Relaxed structures from a DFT study of Y on Si's site in SiC (P63mc); 4H polytype, on the quasi-cubic site of Si

They can include metastable forms, forms that only their symmetry keeps from distorting, and reference structures, such as a clean host or a free molecule. Many lattices were held, and may come from another functional. Learned potentials proposed many of the starting structures, and made any amorphous part.

A supercell with the defect (80 C, 79 Si and 1 Y atoms, net moment 1 μB), relaxed in HSE06:
160
Lattice="-6.1558 10.6622 0 7.6948 -2.6655 -10.0772 -12.3116 -5.3311 0" pbc="T T T"
Si -3.079 -0.004 -10.072
Si 0.004 0 -10.073
Si -4.624 2.667 -10.065
Si 1.547 2.668 -10.068
Si -3.078 5.335 -10.066
Si 0.007 5.333 -10.067
Si -3.077 -5.327 -10.049
C -6.177 -5.323 -8.211
C -7.697 -2.664 -8.191
C 1.544 -2.661 -8.188
C 4.619 -2.664 -8.185
C -4.644 -2.643 -8.226
C -1.513 -2.638 -8.223
C -9.233 -0.001 -8.191
C -6.163 0.003 -8.197
C -3.083 0.001 -8.181
C 0.01 0.01 -8.185
C 3.073 0.003 -8.191
C -10.775 2.647 -8.21
C -7.696 2.648 -8.214
C -4.622 2.665 -8.176
C -1.538 2.665 -8.189
C 1.546 2.667 -8.181
C -6.133 5.341 -8.21
C -3.068 5.338 -8.181
C 0.003 5.331 -8.183
C -3.077 -5.318 -8.102
Si -4.687 -6.259 -7.568
Si -6.162 -3.555 -7.573
Si 0.005 -3.552 -7.573
Si -3.079 -3.462 -7.65
Si -7.698 -0.889 -7.561
Si -4.629 -0.874 -7.568
Si -1.53 -0.866 -7.567
Si 1.538 -0.884 -7.556
Si 4.604 -0.887 -7.556
Si -9.235 1.776 -7.564
Si -6.159 1.771 -7.554
Si -3.077 1.782 -7.557
Si 0.004 1.785 -7.558
Si 3.077 1.776 -7.556
Si -7.628 4.404 -7.576
Si -4.603 4.445 -7.555
Si -1.533 4.439 -7.556
Si 1.541 4.444 -7.556
Si -3.075 7.11 -7.555
Si -0.003 7.1 -7.549
C -3.086 -3.078 -5.813
C -11.024 4.291 -5.754
C -7.438 4.279 -5.757
C -7.757 -6.22 -5.66
C -9.238 -3.558 -5.66
C -6.155 -3.564 -5.669
C -10.767 -0.89 -5.66
C -7.698 -0.896 -5.663
C 1.521 -0.889 -5.66
C -4.635 -0.845 -5.671
C -1.516 -0.826 -5.668
C -12.34 1.725 -5.657
C -6.134 1.737 -5.662
C -9.236 1.775 -5.666
C -3.072 1.781 -5.661
C 0.009 1.794 -5.661
C -4.56 4.443 -5.662
C -1.529 4.427 -5.662
C -6.168 7.1 -5.671
C -3.083 7.105 -5.662
Y -9.217 5.446 -5.19
Si -6.211 -5.363 -5.045
Si -10.766 -2.657 -5.037
Si -7.703 -2.669 -5.037
Si -4.686 -2.589 -5.02
Si -1.474 -2.571 -5.024
Si -9.233 0 -5.04
Si -6.169 0 -5.032
Si -3.079 0.018 -5.039
Si 0.02 0.033 -5.032
Si 3.05 0 -5.033
Si -10.813 2.628 -5.047
Si -7.665 2.626 -5.043
Si -4.611 2.663 -5.043
Si -1.536 2.665 -5.037
Si -6.097 5.303 -5.043
Si -3.049 5.329 -5.039
Si -0.003 5.307 -5.036
Si -4.616 7.995 -5.041
Si -1.545 7.992 -5.043
C -3.079 -0.001 -3.151
C -13.851 2.665 -3.153
C -4.617 2.664 -3.152
C -3.074 5.331 -3.152
C -4.619 7.993 -3.154
C -9.242 -5.33 -3.143
C -10.771 -2.665 -3.146
C -7.695 -2.668 -3.146
C -4.618 -2.669 -3.144
C -12.312 -0.008 -3.144
C -9.232 -0.002 -3.147
C -6.156 -0.005 -3.147
C 0.003 0.004 -3.143
C -10.774 2.661 -3.15
C -7.695 2.663 -3.149
C -1.538 2.664 -3.146
C -12.315 5.329 -3.149
C -6.153 5.33 -3.15
C -7.694 7.996 -3.148
C -9.234 5.328 -2.933
Si -10.771 -4.434 -2.508
Si -7.695 -4.447 -2.518
Si -12.308 -1.781 -2.514
Si -9.235 -1.777 -2.516
Si -6.158 -1.776 -2.512
Si -3.077 -1.775 -2.516
Si -13.85 0.89 -2.527
Si -10.773 0.89 -2.523
Si -7.691 0.892 -2.521
Si -4.617 0.89 -2.521
Si -1.54 0.889 -2.519
Si -15.389 3.552 -2.525
Si -12.309 3.552 -2.52
Si -9.234 3.552 -2.49
Si -6.157 3.553 -2.521
Si -3.079 3.555 -2.525
Si -10.774 6.209 -2.478
Si -7.693 6.211 -2.479
Si -4.614 6.216 -2.521
Si -6.15 8.886 -2.516
C -10.773 -4.433 -0.608
C -12.309 -1.78 -0.614
C -9.234 -1.776 -0.614
C -6.15 -1.772 -0.624
C -13.856 0.893 -0.636
C -10.773 0.887 -0.628
C -7.682 0.893 -0.631
C -4.612 0.89 -0.624
C -1.539 0.888 -0.626
C -9.233 3.53 -0.593
C -15.391 3.551 -0.634
C -12.31 3.556 -0.62
C -6.155 3.558 -0.623
C -3.082 3.557 -0.632
C -13.853 6.22 -0.624
C -10.793 6.231 -0.587
C -7.672 6.231 -0.59
C -4.613 6.22 -0.625
C -9.23 8.883 -0.621
C -6.151 8.884 -0.629
Si -7.686 -2.664 -0.011
Si -12.324 0.007 -0.029
Si -9.222 0.011 -0.026
Si -6.151 0.003 -0.003
Si -3.076 -0.001 0.001
Si -0.002 -0.007 -0.009
Si -13.853 2.667 -0.009
Si -4.62 2.668 -0.004
Si -1.55 2.667 -0.012
Si -15.391 5.323 -0.012
Si -9.233 5.329 -0.012
Si -3.079 5.332 -0.007
Si -4.615 7.994 -0.004
